Relaxed structures from a DFT study of the asymmetric 35.4° grain boundary (1 -4 1)/(-11 -4 5) (Σ27) in L12 Al3Li

They can include metastable forms and reference structures, such as a clean host or a free molecule. Learned potentials proposed many of the starting structures, and made any amorphous part.

A form of the boundary (285 Al and 95 Li atoms), relaxed in r2SCAN:
380
Lattice="13.2696 0 0.01 -6.0317 15.3541 -0.0074 0.0064 -4.6132 30.7643" pbc="T T T"
Al 7.845 2.558 0.013
Al 9.048 5.127 0.012
Al -3.016 7.677 0
Li -0.611 1.858 0.48
Al 0.599 4.41 0.462
Li 1.801 6.97 0.461
Al 3.007 9.522 0.485
Li 4.219 12.09 0.493
Al 5.422 14.655 0.488
Al 4.22 1.136 0.904
Al 5.43 3.698 0.92
Al 6.633 6.252 0.935
Al 7.834 8.81 0.932
Al -4.219 11.368 0.923
Al -3.015 13.929 0.918
Li 9.044 0.426 1.447
Al 10.252 2.983 1.439
Li -1.811 5.544 1.435
Al -0.598 8.114 1.439
Li 0.604 10.661 1.43
Al 1.805 13.206 1.442
Al 0.597 -0.277 1.868
Al 1.798 2.287 1.858
Al 3.011 4.848 1.853
Al 4.207 7.395 1.887
Al 5.412 9.952 1.89
Al 6.624 12.521 1.884
Al 6.641 1.533 2.324
Li 7.862 4.117 2.321
Li -3.013 9.217 2.32
Al -1.788 11.795 2.306
Li -0.599 14.342 2.338
Al 9.043 6.669 2.362
Al 11.446 0.854 2.845
Al 0.598 5.992 2.837
Al 1.811 8.532 2.843
Al -0.615 3.419 2.855
Al 3.012 11.089 2.857
Al 4.208 13.667 2.862
Li 4.209 2.697 3.223
Li -4.253 12.959 3.225
Al 3.017 0.162 3.287
Al 5.411 5.266 3.28
Li 6.622 7.818 3.283
Al 7.817 10.368 3.273
Al 7.814 -0.569 3.797
Al 9.041 1.98 3.834
Al 10.221 4.535 3.807
Al -1.83 7.109 3.792
Al -0.614 9.676 3.811
Al 0.575 12.19 3.816
Li 0.626 1.273 4.186
Al 1.855 3.868 4.18
Li 2.999 6.415 4.249
Li 5.431 11.556 4.205
Al 4.25 8.938 4.289
Al 6.607 14.108 4.277
Al 6.636 3.129 4.519
Al -3.035 10.816 4.511
Al 5.396 0.582 4.631
Al -1.852 13.341 4.601
Al 7.804 5.655 4.66
Al 9.025 8.257 4.663
Al 11.436 2.39 5.196
Li -0.63 5.038 5.171
Li 1.818 10.032 5.203
Al 3.008 12.693 5.216
Li 10.212 -0.089 5.287
Al 0.579 7.54 5.262
Al 7.799 11.996 5.547
Al 4.212 4.245 5.555
Al 5.453 6.802 5.635
Al -4.198 14.506 5.576
Al 3.104 1.724 5.688
Al 6.729 9.378 5.681
Al 10.094 6.143 6.125
Li 0.408 13.802 6.065
Al 7.654 0.932 6.189
Li -1.908 8.637 6.163
Al 0.623 2.897 6.316
Al -0.924 11.28 6.349
Al 4.342 10.597 6.449
Li 8.888 3.522 6.451
Al 1.78 5.432 6.614
Al -0.383 0.288 6.654
Al 3.061 7.889 6.653
Al 5.378 13.245 6.699
Al -3.642 10.703 7.032
Al 6.173 3.125 7.068
Al 1.555 11.689 7.329
Al -2.254 13.677 7.269
Al 5.092 0.624 7.428
Al -1.832 3.881 7.44
Al 7.321 5.941 7.384
Al 8.667 8.267 7.452
Al 0.467 9.057 7.633
Al -0.664 6.475 7.707
Al 2.803 14.134 7.664
Li 4.483 5.505 7.937
Al -4.86 13.154 7.949
Li 6.526 11.14 7.961
Li 2.261 0.623 8.162
Li 10.617 0.955 8.159
Al 2.532 3.426 8.248
Li 5.817 8.332 8.217
Al 2.969 9.823 8.499
Al -0.014 2.27 8.697
Li 9.837 5.797 8.767
Li 0.056 13.461 8.812
Li 7.523 1.132 9.054
Li -2.191 8.834 9.124
Al -2.288 11.738 9.082
Al 7.388 4.036 9.194
Al 4.87 2.646 9.285
Al 1.398 5.787 9.389
Al 8.632 10.316 9.423
Al -0.113 -0.271 9.459
Al 4.86 13.589 9.454
Li 3.543 7.455 9.585
Al 9.796 3.078 9.813
Al 0.144 10.73 9.812
Al 2.425 12.282 9.792
Al -1.103 4.645 9.869
Al 8.379 7.741 10.166
Li 2.455 -1.351 10.31
Al 4.925 0.133 10.254
Al 6.062 6.266 10.271
Al 7.235 12.468 10.452
Al 3.647 4.797 10.572
Li 4.831 10.967 10.583
Li 0.081 8.022 10.684
Al 1.225 3.373 10.783
Al 9.674 0.436 10.891
Al -1.238 1.897 10.973
Al 2.438 9.588 11.019
Al 7.289 -0.944 11.15
Al -2.428 6.65 11.197
Al -1.151 12.887 11.297
Li 8.461 5.171 11.364
Al 6.043 3.716 11.513
Al -3.538 11.463 11.554
Al 1.189 0.761 11.74
Li 3.621 2.21 11.675
Al 7.214 9.875 11.655
Al 4.863 8.409 11.802
Li 12.037 -0.721 11.933
Al 2.386 6.959 11.938
Al 0.043 5.518 12.138
Al 3.65 13.203 12.062
Li 1.226 11.762 12.244
Al 8.447 2.545 12.342
Al 10.833 4.042 12.255
Al -1.148 10.242 12.308
Li -3.6 8.826 12.49
Al 6.054 1.127 12.56
Al 3.62 -0.351 12.69
Al 7.249 7.285 12.686
Al 1.199 -1.837 12.843
Li 4.84 5.839 12.882
Al 6.041 12.044 13.004
Al 2.431 4.384 13.065
Li -0.008 2.909 13.242
Al 3.65 10.59 13.201
Al 10.824 1.408 13.37
Al -1.198 7.678 13.432
Al 1.195 9.099 13.374
Li 8.468 -0.037 13.506
Al 6.056 -1.475 13.645
Al 9.677 6.179 13.651
Al 7.273 4.699 13.832
Li -2.386 12.421 13.827
Al 4.84 3.227 13.992
Al -4.828 10.931 13.965
Al 2.414 1.761 14.13
Li 6.056 9.433 14.154
Al 0.002 0.294 14.265
Al 3.64 7.977 14.287
Al 10.87 -1.175 14.449
Li 1.212 6.52 14.446
Al -1.208 5.056 14.6
Al 2.429 12.715 14.592
Al 0.005 11.251 14.72
Li 9.663 3.557 14.772
Al 7.271 2.093 14.897
Al -2.393 9.802 14.866
Al 8.474 8.312 15.042
Li 4.842 0.619 15.06
Al 2.416 -0.842 15.224
Al 6.058 6.823 15.211
Al 3.634 5.368 15.382
Li -6.017 13.045 15.374
Al 4.852 11.577 15.539
Al 1.21 3.912 15.553
Al -1.206 2.424 15.721
Li 2.426 10.116 15.703
Al 9.66 0.934 15.897
Al -0.004 8.642 15.866
Al 7.263 -0.516 16.044
Li -2.395 7.178 15.992
Al 4.839 -1.98 16.172
Al 8.476 5.679 16.163
Li 6.055 4.215 16.318
Al -3.602 11.91 16.315
Al 3.628 2.758 16.476
Al 7.265 10.441 16.499
Li 1.212 1.303 16.609
Al 4.853 8.974 16.633
Al 12.095 -0.196 16.799
Al 2.427 7.508 16.771
Li 9.654 -1.686 16.936
Al -0.006 6.036 16.932
Al -2.41 4.556 17.113
Al 1.212 12.21 17.119
Al 8.465 3.057 17.331
Li -1.2 10.772 17.257
Al 6.073 1.637 17.389
Al -3.557 9.328 17.393
Li 7.276 7.826 17.521
Al 3.617 0.146 17.562
Al 4.837 6.352 17.698
Al 1.226 -1.309 17.76
Li 2.427 4.897 17.881
Al 6.069 12.572 17.92
Al 0.019 3.45 18.077
Al 3.648 11.086 18.073
Al 1.214 9.609 18.204
Li 10.867 1.91 18.273
Al -1.179 8.19 18.421
Li 6.042 -1.026 18.519
Al 8.415 0.494 18.455
Al -3.566 6.693 18.509
Al 7.225 5.218 18.625
Al 3.618 -2.468 18.702
Al 4.882 3.776 18.826
Li -4.769 11.456 18.83
Al 2.404 2.326 18.962
Al 6.078 9.974 19.023
Al 0.053 0.86 19.109
Li 3.647 8.525 19.088
Al 10.806 -0.728 19.21
Al 1.224 7.019 19.251
Li -1.193 5.564 19.399
Al 8.419 -2.151 19.466
Al 9.695 4.085 19.567
Al -0.021 11.679 19.614
Al 4.829 1.148 19.745
Al 8.506 8.839 19.791
Al -2.406 10.299 19.873
Al 6.043 7.362 19.98
Li 7.187 2.713 20.079
Li 2.436 -0.232 20.18
Al 3.621 5.938 20.192
Al 0.033 -1.733 20.311
Al 1.206 4.47 20.492
Al 2.343 10.602 20.509
Li 4.812 12.086 20.454
Al -1.111 2.994 20.597
Al 8.371 6.091 20.895
Al 4.842 -1.547 20.971
Al 7.123 0.006 20.951
Al -2.528 7.657 20.951
Li 3.724 3.28 21.179
Al 2.408 -2.853 21.309
Al -1.364 0.419 21.34
Al 7.38 11.006 21.305
Al 5.87 4.948 21.375
Al 2.397 8.089 21.478
Li 9.459 1.901 21.639
Al -0.12 6.699 21.57
Al 9.556 -1.003 21.681
Li -0.255 9.603 21.71
Li 7.212 -2.726 21.951
Li -2.569 4.939 21.997
Al 7.281 8.465 22.066
Al 4.298 0.912 22.264
Li 1.451 2.404 22.546
Al 4.735 7.309 22.516
Li -3.349 9.781 22.604
Li 5.007 10.112 22.602
Al 12.128 -2.419 22.814
Li 0.742 -0.404 22.803
Li 2.785 5.231 22.826
Al 4.465 -3.399 23.1
Al 6.8 1.678 23.13
Al 7.931 4.26 23.056
Al -1.4 2.468 23.311
Al 9.1 6.854 23.324
Al 2.176 10.112 23.335
Al 5.713 -0.953 23.435
Al -0.053 4.794 23.38
Al 9.522 -2.942 23.494
Al 10.91 0.032 23.732
Al 1.094 7.61 23.695
Al 1.89 -2.51 24.065
Al 4.207 2.846 24.11
Al 5.488 5.303 24.15
Al 7.65 10.447 24.109
Al 2.926 0.138 24.314
Li -1.62 7.213 24.312
Al 8.192 -0.544 24.415
Al 6.644 7.838 24.447
Li 9.175 2.098 24.6
Al -2.827 4.592 24.638
Al -0.386 9.803 24.574
Li 6.86 -3.067 24.698
Al 0.538 1.357 25.082
Al 1.814 3.933 25.129
Al 4.163 9.011 25.075
Al 11.465 -3.77 25.187
Al -0.532 -1.26 25.216
Al 3.056 6.49 25.209
Al 4.26 -1.958 25.547
Al 6.689 3.195 25.502
Li -2.945 10.824 25.476
Li 5.449 0.703 25.56
Li 7.898 5.697 25.593
Al -4.169 8.345 25.567
Al -1.757 2.479 26.1
Al -0.536 5.08 26.103
Al 1.872 10.153 26.132
Al 9.119 -2.606 26.162
Al 0.631 7.606 26.244
Al 10.303 -0.08 26.252
Al 0.661 -3.373 26.486
Al 3.018 1.797 26.474
Li 4.269 4.321 26.515
Li 1.837 -0.821 26.558
Al 5.413 6.867 26.583
Li 6.642 9.462 26.577
Al 6.692 -1.455 26.947
Al -1.773 8.755 26.93
Al 7.881 1.059 26.953
Al 9.098 3.626 26.972
Al -2.953 6.201 26.957
Al -0.547 11.305 26.967
Li 11.521 -2.223 27.538
Al -0.549 0.367 27.49
Li 0.645 2.917 27.481
Al 1.856 5.469 27.483
Li 3.059 8.038 27.54
Al 4.25 10.573 27.477
Al 3.06 -2.932 27.901
Al 4.256 -0.354 27.907
Al 5.456 2.203 27.921
Al 6.669 4.744 27.926
Al 7.883 7.316 27.909
Al -4.178 9.882 27.918
Li 7.866 -3.607 28.426
Li 10.281 1.519 28.443
Al -1.775 4.066 28.402
Li -0.594 6.618 28.443
Al 0.626 9.202 28.439
Al 9.056 -1.059 28.457
Al 0.643 -1.786 28.879
Al 1.855 0.783 28.874
Al 3.061 3.34 28.876
Al 4.257 5.887 28.91
Al 5.47 8.449 28.906
Al 6.67 11.013 28.896
Al 5.463 -2.471 29.322
Li 6.664 0.075 29.333
Al 7.866 2.621 29.325
Li 9.079 5.192 29.328
Al -2.985 7.752 29.325
Li -1.776 10.309 29.317
Al 10.282 -3.194 29.845
Al 11.487 -0.633 29.84
Al -0.566 1.925 29.831
Al 0.635 4.483 29.829
Al 1.838 7.037 29.843
Al 3.048 9.6 29.86
Al 1.845 -3.92 30.275
Li 3.049 -1.355 30.271
Al 4.261 1.213 30.278
Li 5.467 3.765 30.302
Al 6.669 6.325 30.301
Li 7.878 8.878 30.283
Al 6.641 -4.613 30.764
Al -1.78 5.608 30.752
Al -0.577 8.177 30.75

A form of the boundary (285 Al and 95 Li atoms), relaxed in r2SCAN:
380
Lattice="13.2696 0 -0.0022 -6.0317 15.3541 -0.0048 0.0123 -4.5513 30.7719" pbc="T T T"
Al 6.635 0 0
Al 7.842 2.556 0.006
Al 9.048 5.126 0.012
Al -3.016 7.677 0
Al -0.609 12.787 -0.008
Li -0.609 1.855 0.474
Al 0.6 4.41 0.45
Li 1.799 6.971 0.454
Al 3.013 9.522 0.487
Li 4.218 12.085 0.491
Al 5.422 14.651 0.491
Al 4.217 1.137 0.902
Al 5.426 3.702 0.925
Al 6.634 6.256 0.941
Al 7.833 8.814 0.948
Al -4.225 11.371 0.934
Al -3.016 13.93 0.924
Li 9.046 0.429 1.444
Al 10.255 2.985 1.427
Li -1.813 5.542 1.421
Al -0.598 8.112 1.425
Li 0.604 10.656 1.422
Al 1.806 13.201 1.444
Al 0.6 -0.275 1.876
Al 1.796 2.287 1.858
Al 3.006 4.855 1.858
Al 4.204 7.398 1.888
Al 5.409 9.956 1.912
Al 6.619 12.518 1.899
Al 6.638 1.537 2.318
Li 7.86 4.121 2.316
Li -3.021 9.223 2.327
Al -1.792 11.793 2.309
Li -0.605 14.343 2.336
Al 9.039 6.672 2.36
Al 11.445 0.853 2.846
Al -0.616 3.413 2.844
Al 0.594 5.987 2.821
Al 1.813 8.53 2.848
Al 3.009 11.088 2.863
Al 4.207 13.662 2.865
Li 4.205 2.7 3.222
Li -4.255 12.958 3.231
Al 3.012 0.162 3.287
Al 5.408 5.275 3.277
Li 6.621 7.831 3.303
Al 7.813 10.376 3.299
Al 9.034 1.992 3.815
Al 10.214 4.543 3.793
Al -1.839 7.107 3.768
Al -0.619 9.673 3.779
Al 0.563 12.185 3.81
Al 1.776 14.791 3.787
Li 0.633 1.273 4.193
Al 1.852 3.875 4.183
Li 3.006 6.434 4.26
Al 4.265 8.953 4.336
Li 5.42 11.554 4.251
Al 6.607 14.108 4.288
Al 6.632 3.135 4.511
Al -3.039 10.82 4.527
Al 5.393 0.588 4.626
Al 7.801 5.656 4.649
Al -1.854 13.347 4.592
Al 9.024 8.259 4.673
Li -0.651 5.018 5.137
Al 11.428 2.392 5.19
Al 0.56 7.53 5.223
Li 1.777 10.018 5.217
Al 2.984 12.688 5.222
Li 10.179 -0.064 5.264
Al 4.224 4.26 5.55
Al 5.465 6.828 5.65
Al 7.834 12.004 5.578
Al -4.206 14.512 5.6
Al 3.117 1.739 5.699
Al 6.765 9.428 5.773
Al 10.111 6.146 6.124
Li -1.892 8.635 6.118
Li 0.41 13.816 6.052
Al 7.653 0.95 6.179
Al 0.622 2.897 6.325
Li 8.889 3.527 6.437
Al -0.932 11.292 6.362
Al 4.267 10.583 6.527
Al -0.396 0.32 6.644
Al 1.751 5.414 6.553
Al 3.053 7.835 6.747
Al 5.296 13.324 6.671
Al 6.18 3.152 7.066
Al -3.6 10.651 7.051
Al -2.207 13.728 7.245
Al 1.535 11.705 7.327
Al 5.134 0.647 7.419
Al -1.838 3.863 7.446
Al 7.328 5.94 7.36
Al 8.731 8.218 7.465
Al -0.73 6.465 7.604
Al 0.409 9.008 7.626
Al 2.763 14.157 7.673
Li 4.477 5.538 7.946
Al 6.42 11.329 7.97
Al -4.764 13.143 7.975
Li 10.606 0.958 8.148
Li 2.314 0.678 8.217
Al 2.513 3.491 8.284
Li 5.941 8.455 8.337
Al 2.838 9.777 8.539
Al -0.007 2.293 8.713
Li 9.803 5.797 8.777
Li 0.05 13.469 8.814
Li 7.515 1.163 9.067
Al -2.329 11.801 9.064
Al 7.385 4.058 9.195
Li -2.236 8.92 9.152
Al 4.856 2.664 9.267
Li 1.433 5.984 9.31
Li 8.513 10.342 9.348
Al -0.111 -0.273 9.426
Al 4.834 13.605 9.452
Al 3.689 7.496 9.696
Al 9.815 3.103 9.795
Al 0.128 10.744 9.791
Al 2.417 12.278 9.797
Al -1.091 4.728 9.855
Al 4.921 0.156 10.243
Al 8.372 7.769 10.202
Li 2.442 -1.326 10.339
Al 6.093 6.291 10.292
Li 4.863 10.944 10.517
Al 7.216 12.479 10.451
Al 3.621 4.834 10.563
Al 1.2 3.457 10.779
Li 0.027 8.092 10.79
Al 9.672 0.451 10.888
Al -1.247 1.909 10.97
Al 7.283 -0.933 11.144
Al 2.42 9.612 11.062
Al -2.458 6.686 11.216
Al -1.164 12.909 11.292
Li 8.458 5.184 11.372
Al 6.014 3.743 11.497
Al -3.579 11.46 11.494
Al 1.177 0.796 11.719
Li 3.602 2.231 11.658
Al 7.26 9.904 11.656
Li 12.039 -0.711 11.921
Al 4.896 8.472 11.89
Al 2.385 6.992 11.999
Al 0.036 5.56 12.143
Al 3.647 13.212 12.054
Al 10.828 4.069 12.25
Al 8.445 2.566 12.326
Al -1.171 10.279 12.312
Li 1.205 11.794 12.26
Al 6.048 1.157 12.546
Li -3.602 8.854 12.515
Al 3.618 -0.323 12.684
Al 7.26 7.306 12.712
Al 1.199 -1.81 12.846
Li 4.834 5.863 12.892
Al 6.031 12.063 13.008
Al 2.419 4.398 13.069
Li -0.013 2.935 13.234
Al 3.642 10.619 13.223
Al 10.811 1.431 13.363
Al 1.178 9.142 13.403
Li 8.461 -0.015 13.493
Al -1.215 7.708 13.456
Al 6.05 -1.443 13.639
Al 9.668 6.199 13.665
Al 7.258 4.725 13.829
Li -2.398 12.441 13.802
Al 4.829 3.248 13.982
Al -4.832 10.957 13.969
Al 2.402 1.779 14.122
Li 6.061 9.477 14.176
Al -0.012 0.318 14.253
Al 3.623 8.016 14.306
Al 10.862 -1.151 14.449
Li 1.196 6.548 14.476
Al -1.212 5.084 14.596
Al 2.42 12.749 14.604
Al -0.009 11.292 14.742
Li 9.65 3.584 14.767
Al 7.265 2.113 14.88
Al -2.395 9.833 14.881
Li 4.832 0.642 15.057
Al 8.464 8.342 15.064
Al 2.401 -0.819 15.216
Al 6.048 6.858 15.214
Al 3.623 5.396 15.385
Li 7.242 13.073 15.378
Al 1.197 3.933 15.557
Al 4.845 11.611 15.554
Al -1.219 2.449 15.707
Li 2.413 10.149 15.713
Al 9.64 0.958 15.889
Al -0.019 8.679 15.89
Al 7.254 -0.5 16.028
Li -2.405 7.208 16.003
Al 4.825 -1.958 16.166
Al 8.457 5.708 16.174
Li 6.049 4.243 16.294
Al -3.617 11.942 16.321
Al 3.623 2.775 16.464
Al 7.257 10.473 16.517
Li 1.185 1.314 16.594
Al 4.843 9.012 16.648
Al 12.077 -0.166 16.801
Al 2.417 7.543 16.788
Al -0.013 6.066 16.941
Li 9.643 -1.649 16.968
Al -2.423 4.592 17.105
Al 1.195 12.235 17.131
Al 8.461 3.084 17.315
Li -1.216 10.806 17.278
Al 6.068 1.649 17.367
Al -3.566 9.36 17.407
Al 3.603 0.172 17.547
Li 7.259 7.856 17.536
Al 4.827 6.394 17.701
Al 1.214 -1.272 17.762
Li 2.412 4.928 17.878
Al 6.046 12.601 17.924
Al -0.014 3.485 18.058
Al 3.628 11.114 18.086
Al 1.197 9.634 18.224
Li 10.847 1.938 18.255
Al -1.2 8.225 18.444
Li 6.04 -1.002 18.511
Al 8.416 0.512 18.458
Al -3.583 6.722 18.521
Al 7.209 5.231 18.628
Al 3.598 -2.42 18.716
Al 4.86 3.8 18.771
Li -4.793 11.502 18.849
Al 2.349 2.32 18.88
Al -0.014 0.888 19.115
Li 3.643 8.561 19.112
Al 6.068 9.995 19.051
Al 10.824 -0.668 19.276
Al 1.231 7.048 19.273
Li -1.213 5.607 19.398
Al 8.409 -2.118 19.478
Al 9.703 4.105 19.554
Al -0.037 11.724 19.626
Al 4.825 1.179 19.708
Al 8.492 8.882 19.8
Al -2.427 10.341 19.882
Li 7.218 2.699 19.981
Al 6.045 7.334 19.991
Al 3.624 5.958 20.207
Al 0.029 -1.688 20.32
Li 2.382 -0.152 20.253
Li 4.803 12.118 20.431
Al 1.153 4.5 20.478
Al 2.324 10.635 20.527
Al -1.127 3.022 20.568
Al 8.336 6.063 20.915
Al 4.828 -1.487 20.973
Al 7.117 0.048 20.979
Al -2.569 7.688 20.975
Al 3.556 3.295 21.074
Al 2.411 -2.814 21.318
Al 7.356 11.065 21.344
Li -1.268 0.449 21.422
Li 5.812 4.807 21.46
Al 2.389 8.127 21.503
Li 9.482 1.872 21.618
Al -0.14 6.733 21.575
Al 9.574 -1.01 21.706
Li -0.269 9.628 21.703
Li 7.195 -2.678 21.956
Li -2.558 4.994 21.993
Al 7.252 8.498 22.057
Al 4.407 1.014 22.231
Li 1.305 2.336 22.433
Al 4.732 7.3 22.487
Li -3.361 9.833 22.622
Li 4.932 10.113 22.554
Al 12.009 -2.352 22.795
Al 0.825 -0.538 22.8
Li 2.768 5.253 22.824
Al 4.482 -3.365 23.097
Al 6.836 1.784 23.144
Al 7.975 4.327 23.166
Al -1.486 2.574 23.305
Al 9.084 6.928 23.325
Al 5.71 -0.914 23.443
Al -0.083 4.851 23.41
Al 2.112 10.144 23.351
Al 9.452 -2.937 23.525
Al 10.845 0.141 23.719
Al 1.065 7.64 23.704
Al 4.192 2.956 24.023
Al 1.949 -2.533 24.099
Al 7.641 10.471 24.126
Al 2.978 0.209 24.243
Al 5.494 5.378 24.217
Li -1.644 7.264 24.334
Al 8.177 -0.501 24.408
Al 6.623 7.894 24.446
Al -2.866 4.645 24.647
Al -0.407 9.841 24.591
Li 6.835 -3.024 24.718
Li 9.138 2.157 24.652
Al 0.48 1.363 24.997
Al 1.78 3.963 25.12
Al 4.128 9.053 25.071
Al 11.451 -3.721 25.17
Al -0.589 -1.213 25.192
Al 3.021 6.532 25.22
Al 4.262 -1.896 25.548
Al 6.685 3.262 25.547
Li -2.934 10.855 25.506
Li 5.468 0.773 25.553
Li 7.896 5.773 25.634
Al -4.183 8.399 25.58
Al -1.779 2.533 26.097
Al -0.556 5.135 26.121
Al 1.852 10.203 26.144
Al 9.1 -2.556 26.178
Al 10.284 -0.029 26.243
Al 0.613 7.656 26.259
Al 2.98 1.839 26.434
Al 0.638 -3.317 26.482
Li 1.825 -0.763 26.519
Li 4.239 4.358 26.511
Al 5.393 6.916 26.587
Li 6.612 9.518 26.577
Al 6.682 -1.393 26.961
Al 7.864 1.118 26.991
Al 9.085 3.684 27.002
Al -2.969 6.248 26.977
Al -1.789 8.799 26.955
Al -0.563 11.354 26.978
Li 11.5 -2.167 27.539
Al -0.567 0.415 27.472
Li 0.624 2.96 27.468
Al 1.838 5.516 27.493
Li 3.04 8.091 27.548
Al 4.233 10.629 27.483
Al 3.039 -2.87 27.905
Al 4.237 -0.297 27.907
Al 5.432 2.261 27.923
Al 6.651 4.804 27.949
Al 7.861 7.379 27.927
Al -4.2 9.938 27.924
Li 7.851 -3.552 28.434
Li 10.266 1.569 28.443
Al -1.793 4.119 28.41
Al 9.037 -1.001 28.461
Li -0.614 6.671 28.454
Al 0.607 9.255 28.452
Al 0.627 -1.727 28.871
Al 1.836 0.835 28.858
Al 3.041 3.394 28.882
Al 4.239 5.937 28.912
Al 5.449 8.504 28.912
Al 6.646 11.067 28.894
Al 5.439 -2.41 29.326
Li 6.641 0.136 29.348
Al 7.843 2.679 29.345
Li 9.058 5.249 29.349
Al -3.01 7.806 29.343
Li -1.801 10.362 29.326
Al 10.261 -3.139 29.846
Al 11.47 -0.579 29.836
Al -0.588 1.978 29.822
Al 0.612 4.535 29.83
Al 1.819 7.089 29.845
Al 3.028 9.654 29.868
Al 1.823 -3.86 30.279
Li 3.027 -1.294 30.279
Al 4.232 1.269 30.283
Li 5.446 3.821 30.316
Al 6.645 6.381 30.32
Li 7.854 8.936 30.296
Al -1.803 5.665 30.758
